Relaxed structures: Fd-3m HfMo2(100) on P213 PtAl(100)

4 cells of HfMo2(100) on 5 of PtAl(100), with [011] along [012]; the film is strained by +2.2% and +2.2% in the plane and −2.3% along its normal. The learned potential PET-MAD placed the film on the substrate, for up to three pairs of terminations. DFT then relaxed up to 6 Å on each side of the interface, with the rest of the substrate held and the rest of the film rigid, and the same atoms of each slab alone.

The interface (50 Al, 28 Hf, 56 Mo and 50 Pt atoms), relaxed in r2SCAN+rVV10:
184
Lattice="4.8691 9.7383 0 -9.7383 4.8691 0 0 0 38.4" pbc="T T F"
Al -0.487 1.974 7.388
Pt -2.886 2.855 7.437
Al -5.356 6.844 7.388
Al -0.487 6.844 7.388
Pt -7.755 7.724 7.437
Pt -2.886 7.724 7.437
Pt 1.983 7.724 7.437
Al -5.356 11.713 7.388
Al -0.487 11.713 7.388
Pt -2.886 12.593 7.437
Al -7.723 5.322 8.123
Al -2.854 5.322 8.123
Al 2.015 5.322 8.123
Al -2.854 10.191 8.123
Al 2.015 10.191 8.123
Pt -5.285 4.41 8.213
Pt -0.416 4.41 8.213
Pt -5.285 9.28 8.213
Pt -0.416 9.28 8.213
Pt 4.454 9.28 8.213
Al -1.951 2.904 9.749
Al -6.82 7.774 9.749
Al -1.951 7.774 9.749
Al 2.918 7.774 9.749
Al -1.951 12.643 9.749
Pt 0.466 1.947 9.809
Pt -4.404 6.816 9.809
Pt 0.466 6.816 9.809
Pt -4.404 11.685 9.809
Pt 0.466 11.685 9.809
Al -4.412 4.391 10.648
Al 0.457 4.391 10.648
Al -4.412 9.261 10.648
Al 0.457 9.26 10.648
Al -4.412 14.13 10.648
Pt -6.851 5.33 10.661
Pt -1.982 5.33 10.661
Pt -6.851 10.199 10.661
Pt -1.982 10.2 10.661
Pt 2.888 10.2 10.661
Al -0.458 1.976 12.175
Pt -2.897 2.897 12.171
Al -5.327 6.846 12.175
Al -0.458 6.845 12.175
Pt -7.766 7.766 12.171
Pt -2.897 7.766 12.171
Pt 1.972 7.766 12.171
Al -5.327 11.715 12.175
Al -0.458 11.715 12.175
Pt -2.897 12.635 12.171
Pt -5.343 4.4 13.069
Pt -0.471 4.397 13.076
Al -7.762 5.317 13.09
Al -2.911 5.327 13.062
Al 1.977 5.317 13.071
Pt -5.336 9.283 13.08
Pt -0.467 9.279 13.067
Pt 4.397 9.27 13.072
Al -2.903 10.212 13.085
Al 1.965 10.193 13.091
Pt 0.47 1.971 14.565
Al -1.998 2.868 14.628
Pt -4.433 6.823 14.598
Pt 0.487 6.83 14.556
Al -6.837 7.774 14.622
Al -1.979 7.764 14.554
Al 2.889 7.767 14.636
Pt -4.423 11.728 14.621
Pt 0.441 11.683 14.627
Al -1.982 12.65 14.626
Al -4.388 4.371 15.471
Al 0.476 4.402 15.509
Pt -6.83 5.341 15.539
Pt -1.987 5.287 15.462
Al 0.418 9.216 15.517
Al -4.438 9.317 15.504
Pt -6.848 10.238 15.528
Pt -1.952 10.236 15.513
Pt 2.872 10.151 15.543
Al -4.418 14.168 15.523
Al -0.399 2.01 16.942
Al -0.505 6.791 16.879
Pt -2.941 7.837 16.92
Pt -2.92 2.841 17.145
Al -5.338 6.904 17.146
Pt -7.752 7.792 17.063
Pt -2.947 12.744 17.068
Pt 1.915 7.674 17.197
Al -0.47 11.688 17.203
Al -5.366 11.782 17.191
Al 1.763 10.071 17.813
Pt -5.217 4.517 17.888
Al -2.812 5.473 17.913
Al -2.906 10.354 17.895
Pt -0.52 4.38 17.965
Al 2.048 5.223 18.025
Al -7.896 5.515 18.009
Pt -0.601 9.079 18.001
Pt -5.373 9.341 17.954
Pt 4.439 9.403 18.089
Hf -1.603 1.805 19.51
Hf 0.421 6.666 19.587
Hf -3.732 8.162 19.552
Hf -1.972 13.114 19.589
Mo -4.45 11.681 19.942
Mo 0.944 3.318 20.043
Mo -6.633 6.855 19.977
Mo 3.138 8.079 20.031
Mo -4.203 5.408 20.235
Mo 0.793 9.59 20.259
Mo -1.771 4.716 20.401
Mo -1.645 10.33 20.353
Hf -6.567 9.924 20.938
Hf -9.036 5.086 21.006
Hf -4.171 2.658 21.269
Hf -1.678 7.508 21.499
Mo -6.038 5.046 22.005
Mo 0.144 5.082 22.018
Mo -4.818 7.453 22.049
Mo 1.386 7.552 22.047
Mo -3.574 9.929 21.974
Mo 2.595 9.989 21.997
Mo -1.037 2.708 22.058
Mo -2.421 12.311 22.125
Hf -5.386 12.371 22.849
Hf -7.79 7.515 22.856
Hf -2.954 5.074 23.036
Hf -0.482 9.974 23.026
Mo -0.49 0.813 23.847
Mo -7.836 4.48 23.848
Mo 1.973 5.672 23.84
Mo -5.402 9.353 23.825
Mo -2.905 2.033 23.901
Mo -5.385 3.258 23.907
Mo -0.431 6.905 23.948
Mo -2.991 8.134 23.934
Hf -0.498 3.863 24.78
Hf -5.367 6.298 24.78
Hf 1.937 8.732 24.78
Hf -2.933 11.167 24.78
Mo -3.541 3.863 25.701
Mo -8.41 6.298 25.701
Mo -2.324 6.298 25.701
Mo -7.193 8.732 25.701
Mo -1.107 8.732 25.701
Mo -5.976 11.167 25.701
Mo 0.111 11.167 25.701
Mo -4.758 13.601 25.701
Hf -1.717 1.431 26.621
Hf -6.586 3.865 26.621
Hf 0.718 6.3 26.621
Hf -4.152 8.734 26.621
Mo 0.72 3.253 27.553
Mo -1.715 4.47 27.552
Mo -4.149 5.688 27.553
Mo -6.584 6.904 27.552
Mo 3.154 8.123 27.553
Mo 0.72 9.339 27.552
Mo -1.715 10.557 27.553
Mo -4.149 11.774 27.552
Hf -4.152 2.643 28.404
Hf -9.021 5.078 28.404
Hf -1.717 7.512 28.404
Hf -6.586 9.947 28.404
Mo -1.107 2.651 29.387
Mo -5.976 5.085 29.387
Mo 0.102 5.067 29.382
Mo -4.767 7.502 29.382
Mo 1.328 7.52 29.387
Mo 2.537 9.936 29.382
Mo -3.541 9.955 29.387
Mo -2.332 12.371 29.382
Hf -2.935 5.08 30.218
Hf -7.804 7.515 30.218
Hf -0.5 9.949 30.218
Hf -5.369 12.384 30.218
Mo -0.317 0.734 31.028
Mo -3.099 2.121 31.031
Mo -5.186 3.169 31.028
Mo -7.968 4.556 31.031
Mo 2.118 5.603 31.028
Mo -0.664 6.99 31.031
Mo -2.751 8.038 31.028
Mo -5.533 9.425 31.031

The strained slab of Fd-3m HfMo2(100) alone (28 Hf and 56 Mo atoms), relaxed in r2SCAN+rVV10:
84
Lattice="4.8691 9.7383 0 -9.7383 4.8691 0 0 0 25.6" pbc="T T F"
Hf -1.703 1.418 7.052
Hf -6.608 3.781 7.052
Hf 0.695 6.215 7.053
Hf -4.138 8.721 7.052
Mo 0.828 3.148 7.819
Mo -1.827 4.478 7.823
Mo -4.094 5.612 7.796
Mo -6.657 6.895 7.79
Mo 3.21 8.047 7.797
Mo 0.645 9.33 7.79
Mo -1.607 10.452 7.818
Mo -4.261 11.781 7.824
Hf -4.154 2.599 8.692
Hf -9.023 5.034 8.691
Hf -1.72 7.468 8.691
Hf -6.588 9.902 8.692
Mo -1.105 2.609 9.496
Mo -5.98 5.036 9.502
Mo 0.101 5.022 9.497
Mo -4.765 7.466 9.503
Mo 1.324 7.471 9.501
Mo -3.539 9.913 9.496
Mo 2.539 9.901 9.502
Mo -2.333 12.326 9.497
Hf -2.942 5.037 10.464
Hf -7.799 7.465 10.466
Hf -0.496 9.899 10.466
Hf -5.377 12.34 10.464
Mo -0.514 0.779 11.375
Mo -2.923 1.984 11.374
Mo -5.384 3.213 11.375
Mo -7.793 4.418 11.374
Mo 1.92 5.648 11.375
Mo -0.489 6.853 11.374
Mo -2.949 8.083 11.375
Mo -5.358 9.288 11.374
Hf -0.502 3.816 12.28
Hf -5.371 6.251 12.28
Hf 1.933 8.685 12.28
Hf -2.936 11.12 12.28
Mo -3.545 3.816 13.201
Mo -8.414 6.251 13.201
Mo -2.328 6.251 13.201
Mo -7.197 8.685 13.201
Mo -1.11 8.685 13.201
Mo -5.98 11.12 13.201
Mo 0.107 11.12 13.201
Mo -4.762 13.554 13.201
Hf -1.721 1.383 14.121
Hf -6.59 3.818 14.121
Hf 0.714 6.253 14.121
Hf -4.155 8.687 14.121
Mo 0.716 3.206 15.053
Mo -1.719 4.423 15.052
Mo -4.153 5.641 15.053
Mo -6.588 6.857 15.052
Mo 3.151 8.075 15.053
Mo 0.716 9.292 15.052
Mo -1.719 10.51 15.053
Mo -4.153 11.726 15.052
Hf -4.155 2.596 15.904
Hf -9.024 5.031 15.904
Hf -1.721 7.465 15.904
Hf -6.59 9.9 15.904
Mo -1.111 2.604 16.887
Mo -5.98 5.038 16.887
Mo 0.099 5.02 16.882
Mo -4.771 7.455 16.882
Mo 1.324 7.473 16.887
Mo -3.545 9.907 16.887
Mo 2.533 9.889 16.882
Mo -2.336 12.324 16.882
Hf -2.938 5.033 17.718
Hf -7.808 7.468 17.718
Hf -0.504 9.902 17.718
Hf -5.373 12.337 17.718
Mo -0.32 0.687 18.528
Mo -3.102 2.074 18.531
Mo -5.189 3.122 18.528
Mo -7.972 4.508 18.531
Mo 2.114 5.556 18.528
Mo -0.668 6.943 18.531
Mo -2.755 7.991 18.528
Mo -5.537 9.377 18.531

The interface (50 Al, 28 Hf, 56 Mo and 50 Pt atoms), relaxed in r2SCAN+rVV10:
184
Lattice="4.8691 9.7383 0 -9.7383 4.8691 0 0 0 38.4" pbc="T T F"
Al -0.487 1.974 7.293
Pt -2.886 2.855 7.342
Al -5.356 6.844 7.293
Al -0.487 6.844 7.293
Pt -7.755 7.724 7.342
Pt -2.886 7.724 7.342
Pt 1.983 7.724 7.342
Al -5.356 11.713 7.293
Al -0.487 11.713 7.293
Pt -2.886 12.593 7.342
Al -7.723 5.322 8.028
Al -2.854 5.322 8.028
Al 2.015 5.322 8.028
Al -2.854 10.191 8.028
Al 2.015 10.191 8.028
Pt -5.285 4.41 8.118
Pt -0.416 4.41 8.118
Pt -5.285 9.28 8.118
Pt -0.416 9.28 8.118
Pt 4.454 9.28 8.118
Pt 0.466 1.947 9.714
Al -1.951 2.904 9.654
Pt -4.404 6.816 9.714
Pt 0.466 6.816 9.714
Al -6.82 7.774 9.654
Al -1.951 7.774 9.654
Al 2.918 7.774 9.654
Pt -4.404 11.685 9.714
Pt 0.466 11.685 9.714
Al -1.951 12.643 9.654
Al -4.412 4.391 10.553
Al 0.457 4.391 10.553
Pt -6.851 5.33 10.566
Pt -1.982 5.33 10.566
Al -4.412 9.261 10.553
Al 0.457 9.26 10.553
Pt -6.851 10.199 10.566
Pt -1.982 10.2 10.566
Pt 2.888 10.2 10.566
Al -4.412 14.13 10.553
Al -0.458 1.976 12.08
Pt -2.897 2.897 12.076
Al -5.327 6.846 12.08
Al -0.458 6.845 12.08
Pt -7.766 7.766 12.076
Pt -2.897 7.766 12.076
Pt 1.972 7.766 12.076
Al -5.327 11.715 12.08
Al -0.458 11.715 12.08
Pt -2.897 12.635 12.076
Pt -0.462 4.415 12.95
Al -2.934 5.34 12.947
Pt -5.349 4.401 12.967
Al -7.757 5.325 12.976
Al 1.983 5.337 12.977
Pt -5.325 9.271 12.991
Pt -0.477 9.277 12.988
Pt 4.41 9.261 12.978
Al -2.91 10.201 12.993
Al 1.969 10.191 12.982
Pt 0.479 1.957 14.459
Al -1.951 2.889 14.461
Pt -4.414 6.848 14.533
Pt 0.461 6.857 14.499
Al -6.821 7.754 14.508
Al -2.007 7.81 14.549
Al 2.898 7.77 14.54
Pt -4.417 11.691 14.54
Pt 0.448 11.694 14.512
Al -1.985 12.625 14.536
Al 0.5 4.417 15.31
Pt -1.99 5.38 15.299
Al -4.475 4.374 15.393
Pt -6.821 5.337 15.43
Al 0.466 9.28 15.412
Pt -6.811 10.204 15.418
Pt -2.031 10.218 15.423
Pt 2.953 10.192 15.382
Al -4.338 14.124 15.373
Al -4.429 9.258 15.521
Pt -2.839 2.88 16.815
Pt -7.787 7.794 16.893
Al -0.369 1.983 16.962
Al -0.472 6.872 17.008
Pt 1.937 7.852 16.994
Al -5.389 11.653 17.042
Al -0.374 11.722 17.002
Pt -2.898 12.562 17.01
Al -5.394 6.873 17.08
Pt -2.985 7.756 17.067
Al -3.078 5.243 17.531
Pt -0.584 4.431 17.593
Pt -0.658 9.253 17.739
Al 1.891 5.42 17.811
Pt 4.549 9.357 17.751
Al 2.2 10.356 17.845
Al -7.708 5.3 17.911
Al -3.044 10.17 17.936
Pt -5.417 4.325 18.041
Pt -5.307 9.329 18.273
Mo -6.934 7.419 19.513
Mo -1.524 11.597 19.493
Mo -4.416 12.315 19.532
Mo -4.135 6.487 19.556
Mo 2.944 8.312 19.61
Mo 0.745 3.71 19.673
Mo -1.77 5.325 19.775
Mo 0.533 10.087 19.814
Hf -1.808 8.207 20.243
Hf -4.114 3.359 20.32
Hf -9.248 5.628 20.396
Hf -6.688 10.463 20.502
Mo -6.123 5.647 21.2
Mo -3.627 10.523 21.231
Mo -4.865 8.124 21.255
Mo 2.458 10.561 21.323
Mo -2.49 12.971 21.266
Mo -1.211 3.24 21.376
Mo 0.007 5.693 21.374
Mo 1.22 8.115 21.398
Hf -3.063 5.748 22.27
Hf -7.916 8.066 22.292
Hf -0.623 10.627 22.284
Hf -5.49 12.946 22.275
Mo -5.481 3.899 23.118
Mo -7.911 5.066 23.125
Mo -3.042 8.75 23.116
Mo -0.617 1.401 23.16
Mo -3.057 2.67 23.163
Mo 1.815 6.291 23.183
Mo -0.633 7.55 23.159
Mo -5.464 9.917 23.156
Hf -0.621 4.47 24.094
Hf -5.488 6.895 24.069
Hf 1.821 9.355 24.103
Hf -3.051 11.771 24.076
Mo -3.655 4.474 24.986
Mo -8.524 6.909 24.986
Mo -2.438 6.909 24.986
Mo -7.307 9.343 24.986
Mo -1.221 9.343 24.986
Mo -6.09 11.778 24.986
Mo -0.003 11.778 24.986
Mo -4.872 14.213 24.986
Hf -1.829 2.04 25.907
Hf -6.698 4.474 25.907
Hf 0.605 6.909 25.907
Hf -4.264 9.343 25.907
Mo 0.607 3.864 26.824
Mo -1.828 5.082 26.823
Mo -4.262 6.298 26.824
Mo -6.697 7.516 26.823
Mo 3.042 8.733 26.824
Mo 0.606 9.951 26.823
Mo -1.827 11.168 26.824
Mo -4.263 12.385 26.823
Hf -4.265 3.258 27.72
Hf -9.134 5.692 27.72
Hf -1.831 8.127 27.72
Hf -6.7 10.562 27.72
Mo -1.223 3.252 28.647
Mo -6.092 5.687 28.647
Mo -0.004 5.691 28.643
Mo -4.873 8.125 28.643
Mo 1.211 8.121 28.647
Mo -3.658 10.556 28.647
Mo 2.431 10.56 28.643
Mo -2.438 12.994 28.643
Hf -3.047 5.695 29.527
Hf -7.916 8.13 29.527
Hf -0.613 10.564 29.527
Hf -5.482 12.999 29.527
Mo -0.496 1.39 30.394
Mo -3.146 2.712 30.39
Mo -5.366 3.825 30.394
Mo -8.015 5.146 30.39
Mo 1.938 6.259 30.394
Mo -0.712 7.581 30.39
Mo -2.931 8.694 30.394
Mo -5.581 10.015 30.39
Hf -0.613 4.477 31.122
Hf -5.482 6.912 31.122
Hf 1.822 9.347 31.122
Hf -3.047 11.781 31.122

The strained slab of Fd-3m HfMo2(100) alone (28 Hf and 56 Mo atoms), relaxed in r2SCAN+rVV10:
84
Lattice="4.8691 9.7383 0 -9.7383 4.8691 0 0 0 25.6" pbc="T T F"
Mo -2.063 5.222 7.049
Mo -6.932 7.656 7.049
Mo 0.372 10.091 7.049
Mo -4.498 12.526 7.049
Mo 0.85 3.755 7.051
Mo -4.019 6.189 7.051
Mo 3.284 8.624 7.051
Mo -1.584 11.058 7.051
Hf -4.259 3.271 7.879
Hf -9.128 5.706 7.879
Hf -1.824 8.14 7.879
Hf -6.693 10.575 7.879
Mo -1.225 3.251 8.724
Mo -6.095 5.686 8.724
Mo 0.012 5.724 8.723
Mo 1.209 8.12 8.724
Mo -4.857 8.159 8.723
Mo -3.66 10.555 8.724
Mo 2.446 10.594 8.723
Mo -2.423 13.028 8.723
Hf -3.041 5.705 9.732
Hf -7.911 8.14 9.732
Hf -0.607 10.574 9.732
Hf -5.476 13.009 9.732
Mo -0.602 1.442 10.579
Mo -3.046 2.664 10.578
Mo -5.471 3.877 10.579
Mo -7.916 5.099 10.578
Mo 1.833 6.311 10.579
Mo -0.612 7.533 10.578
Mo -3.037 8.746 10.579
Mo -5.481 9.968 10.578
Hf -0.606 4.487 11.52
Hf -5.476 6.922 11.52
Hf 1.828 9.357 11.52
Hf -3.041 11.791 11.52
Mo -3.65 4.488 12.425
Mo -8.519 6.922 12.425
Mo -2.433 6.922 12.425
Mo -7.302 9.357 12.425
Mo -1.215 9.357 12.425
Mo -6.084 11.791 12.425
Mo 0.002 11.791 12.425
Mo -4.867 14.226 12.425
Hf -1.824 2.053 13.346
Hf -6.693 4.488 13.346
Hf 0.611 6.922 13.346
Hf -4.258 9.357 13.346
Mo 0.613 3.877 14.264
Mo -1.823 5.095 14.263
Mo -4.256 6.312 14.264
Mo -6.692 7.53 14.263
Mo 3.047 8.747 14.264
Mo 0.612 9.964 14.263
Mo -1.822 11.181 14.264
Mo -4.257 12.399 14.263
Hf -4.26 3.271 15.159
Hf -9.129 5.706 15.159
Hf -1.826 8.14 15.159
Hf -6.695 10.575 15.159
Mo -1.218 3.265 16.086
Mo -6.087 5.7 16.086
Mo 0.002 5.704 16.083
Mo -4.868 8.139 16.083
Mo 1.217 8.135 16.086
Mo -3.653 10.569 16.086
Mo 2.436 10.573 16.083
Mo -2.433 13.008 16.083
Hf -3.042 5.709 16.967
Hf -7.911 8.143 16.967
Hf -0.607 10.578 16.967
Hf -5.477 13.012 16.967
Mo -0.491 1.404 17.834
Mo -3.141 2.725 17.829
Mo -5.36 3.838 17.834
Mo -8.01 5.16 17.829
Mo 1.943 6.273 17.834
Mo -0.707 7.594 17.829
Mo -2.926 8.708 17.834
Mo -5.576 10.029 17.829
Hf -0.607 4.491 18.561
Hf -5.476 6.925 18.561
Hf 1.827 9.36 18.561
Hf -3.042 11.795 18.561

The interface (50 Al, 28 Hf, 56 Mo and 50 Pt atoms), relaxed in r2SCAN+rVV10:
184
Lattice="4.8691 9.7383 0 -9.7383 4.8691 0 0 0 38.4" pbc="T T F"
Al -0.487 1.974 7.162
Pt -2.886 2.855 7.211
Al -5.356 6.844 7.162
Al -0.487 6.844 7.162
Pt -7.755 7.724 7.211
Pt -2.886 7.724 7.211
Pt 1.983 7.724 7.211
Al -5.356 11.713 7.162
Al -0.487 11.713 7.162
Pt -2.886 12.593 7.211
Al -7.723 5.322 7.896
Al -2.854 5.322 7.896
Al 2.015 5.322 7.896
Al -2.854 10.191 7.896
Al 2.015 10.191 7.896
Pt -5.285 4.41 7.987
Pt -0.416 4.41 7.987
Pt -5.285 9.28 7.987
Pt -0.416 9.28 7.987
Pt 4.454 9.28 7.987
Al -1.951 2.904 9.522
Al -6.82 7.774 9.522
Al -1.951 7.774 9.522
Al 2.918 7.774 9.522
Al -1.951 12.643 9.522
Pt 0.466 1.947 9.583
Pt -4.404 6.816 9.583
Pt 0.466 6.816 9.583
Pt -4.404 11.685 9.583
Pt 0.466 11.685 9.583
Al -4.412 4.391 10.421
Al 0.457 4.391 10.421
Pt -6.851 5.33 10.434
Pt -1.982 5.33 10.434
Al -4.412 9.261 10.421
Al 0.457 9.26 10.421
Pt -6.851 10.199 10.434
Pt -1.982 10.2 10.434
Pt 2.888 10.2 10.434
Al -4.412 14.13 10.421
Al -0.458 1.976 11.949
Pt -2.897 2.897 11.944
Al -5.327 6.846 11.949
Al -0.458 6.845 11.949
Pt -7.766 7.766 11.944
Pt -2.897 7.766 11.944
Pt 1.972 7.766 11.944
Al -5.327 11.715 11.949
Al -0.458 11.715 11.949
Pt -2.897 12.635 11.944
Pt -0.476 4.409 12.836
Al 1.973 5.309 12.835
Pt -0.482 9.276 12.844
Pt 4.419 9.27 12.83
Al 1.941 10.207 12.816
Pt -5.319 4.412 12.871
Al -7.731 5.325 12.876
Al -2.906 5.346 12.873
Pt -5.309 9.265 12.862
Al -2.882 10.191 12.869
Pt 0.427 1.937 14.326
Al -6.838 7.718 14.345
Al 2.916 7.762 14.343
Pt -4.354 11.717 14.337
Al -1.989 2.934 14.392
Pt 0.462 6.828 14.351
Pt -4.416 6.858 14.427
Al -2.001 7.784 14.41
Pt 0.463 11.739 14.389
Al -1.951 12.66 14.421
Al 0.42 9.27 15.249
Pt -6.797 10.147 15.229
Pt 2.902 10.236 15.158
Al -4.334 14.17 15.234
Al 0.443 4.388 15.255
Pt -1.973 5.354 15.303
Al -4.414 4.447 15.371
Pt -6.8 5.349 15.385
Al -4.373 9.283 15.373
Pt -1.972 10.219 15.358
Pt -7.917 7.665 16.67
Pt 2.011 7.737 16.713
Al -5.266 11.673 16.65
Al -0.393 6.838 16.756
Al -0.492 11.812 16.831
Pt -2.874 3.021 16.858
Pt -2.928 7.783 16.904
Pt -2.874 12.738 16.91
Al -0.529 2.011 16.964
Al -5.363 6.922 16.971
Al 1.852 10.183 17.384
Pt 4.247 9.326 17.509
Al 2.088 5.381 17.588
Pt -0.39 4.438 17.775
Pt -0.469 9.244 17.781
Pt -5.317 4.522 17.939
Al -2.888 5.319 17.882
Pt -5.212 9.453 17.969
Al -2.792 10.25 17.989
Al -7.98 5.27 18.18
Mo -7.164 7.911 19.085
Mo -4.665 12.379 19.088
Mo -1.252 6.968 19.174
Mo 0.689 11.55 19.177
Hf -3.999 7.61 19.709
Hf -1.808 12.554 19.706
Hf 3.197 10.194 19.848
Hf 0.744 5.248 20.061
Mo -1.824 3.48 20.324
Mo -3.987 4.481 20.44
Mo 0.667 8.432 20.375
Mo -6.47 5.891 20.457
Mo -1.494 9.545 20.528
Mo 0.691 2.265 20.622
Mo -4.019 10.618 20.616
Mo 3.17 7.105 20.652
Hf -4.076 13.782 21.518
Hf -6.485 8.905 21.583
Hf -1.659 6.473 21.681
Hf 0.805 11.345 21.7
Mo -5.891 4.086 22.343
Mo -1.034 1.635 22.392
Mo -4.696 6.443 22.392
Mo -3.458 8.904 22.397
Mo 2.622 8.922 22.45
Mo -2.225 11.361 22.448
Mo 0.139 4.016 22.497
Mo 1.444 6.539 22.471
Hf -2.86 4.043 23.324
Hf -7.717 6.474 23.312
Hf -0.42 8.92 23.325
Hf -5.279 11.351 23.343
Mo 2.023 4.655 24.269
Mo -0.425 5.881 24.282
Mo -2.887 7.102 24.259
Mo -5.292 8.313 24.273
Mo 4.462 9.53 24.265
Mo 2.028 10.746 24.28
Mo -0.443 11.992 24.262
Mo -2.862 13.195 24.251
Hf -0.429 2.843 25.175
Hf -5.298 5.278 25.175
Hf 2.006 7.712 25.175
Hf -2.863 10.147 25.175
Mo -3.472 2.843 26.096
Mo -8.341 5.278 26.096
Mo -2.255 5.278 26.096
Mo -7.124 7.712 26.096
Mo -1.037 7.712 26.096
Mo -5.906 10.147 26.096
Mo 0.18 10.147 26.096
Mo -4.689 12.582 26.096
Hf 0.779 5.281 27.001
Hf -4.09 7.715 27.001
Hf 3.214 10.15 27.001
Hf -1.655 12.585 27.001
Mo 0.786 2.236 27.883
Mo -4.084 4.67 27.883
Mo 3.22 7.105 27.883
Mo -1.649 9.54 27.883
Mo -1.646 3.454 27.97
Mo -6.515 5.889 27.97
Mo 0.788 8.323 27.97
Mo -4.081 10.758 27.97
Hf -1.646 6.496 28.841
Hf -6.515 8.931 28.841
Hf 0.788 11.365 28.841
Hf -4.081 13.8 28.841
Mo -1.023 1.603 29.759
Mo -5.893 4.038 29.759
Mo 0.21 4.067 29.758
Mo -4.659 6.502 29.758
Mo 1.411 6.472 29.759
Mo -3.458 8.907 29.759
Mo 2.644 8.936 29.758
Mo -2.225 11.371 29.758
Hf -2.949 4.106 30.496
Hf -7.818 6.54 30.496
Hf -0.515 8.975 30.496
Hf -5.384 11.41 30.496
Mo 1.93 4.7 31.253
Mo -2.939 7.135 31.253
Mo 4.365 9.569 31.253
Mo -0.504 12.004 31.253

The strained slab of Fd-3m HfMo2(100) alone (28 Hf and 56 Mo atoms), relaxed in r2SCAN+rVV10:
84
Lattice="4.8691 9.7383 0 -9.7383 4.8691 0 0 0 25.6" pbc="T T F"
Mo -7.121 7.602 6.664
Mo -1.057 7.583 6.7
Mo 0.275 10.242 6.704
Mo -4.679 12.505 6.674
Hf 0.836 5.223 7.499
Hf -4.064 7.683 7.497
Hf 3.284 10.047 7.471
Hf -1.672 12.532 7.466
Mo 0.887 2.274 8.205
Mo -3.99 4.641 8.228
Mo -6.417 5.915 8.219
Mo 3.31 7.134 8.243
Mo 0.823 8.32 8.168
Mo -1.569 9.521 8.156
Mo -4.02 10.809 8.242
Mo -1.67 3.468 8.263
Hf -1.607 6.454 9.147
Hf -6.462 8.912 9.145
Hf 0.852 11.38 9.135
Hf -4.024 13.796 9.153
Mo -1.003 1.624 9.991
Mo -5.852 4.038 10.009
Mo 1.453 6.49 10.043
Mo -3.421 8.934 10.037
Mo 0.214 4.054 10.055
Mo -4.624 6.483 10.072
Mo 2.647 8.915 10.091
Mo -2.205 11.34 10.088
Hf -2.819 4.054 10.953
Hf -7.682 6.482 10.968
Hf -0.375 8.922 10.968
Hf -5.248 11.356 10.973
Mo 2.049 4.661 11.873
Mo -0.376 5.886 11.899
Mo -2.816 7.112 11.881
Mo -5.256 8.313 11.894
Mo 4.487 9.552 11.87
Mo 2.058 10.756 11.896
Mo -0.384 11.969 11.877
Mo -2.81 13.202 11.893
Hf -0.383 2.847 12.802
Hf -5.252 5.282 12.802
Hf 2.051 7.716 12.802
Hf -2.818 10.151 12.802
Mo -3.426 2.847 13.723
Mo -8.296 5.282 13.723
Mo -2.209 5.282 13.723
Mo -7.078 7.716 13.723
Mo -0.992 7.716 13.723
Mo -5.861 10.151 13.723
Mo 0.226 10.151 13.723
Mo -4.644 12.585 13.723
Hf 0.825 5.285 14.628
Hf -4.044 7.719 14.628
Hf 3.26 10.154 14.628
Hf -1.61 12.588 14.628
Mo 0.831 2.24 15.509
Mo -4.038 4.674 15.509
Mo 3.266 7.109 15.509
Mo -1.603 9.543 15.509
Mo -1.601 3.458 15.596
Mo -6.47 5.892 15.596
Mo 0.834 8.327 15.596
Mo -4.035 10.762 15.596
Hf -1.601 6.5 16.468
Hf -6.47 8.935 16.468
Hf 0.834 11.369 16.468
Hf -4.035 13.804 16.468
Mo -0.978 1.607 17.386
Mo -5.847 4.042 17.386
Mo 0.255 4.071 17.384
Mo -4.614 6.506 17.384
Mo 1.457 6.476 17.386
Mo -3.413 8.911 17.386
Mo 2.69 8.94 17.384
Mo -2.179 11.375 17.384
Hf -2.904 4.11 18.123
Hf -7.773 6.544 18.123
Hf -0.469 8.979 18.123
Hf -5.338 11.414 18.123
Mo 1.976 4.704 18.879
Mo -2.894 7.138 18.879
Mo 4.41 9.573 18.879
Mo -0.459 12.008 18.879
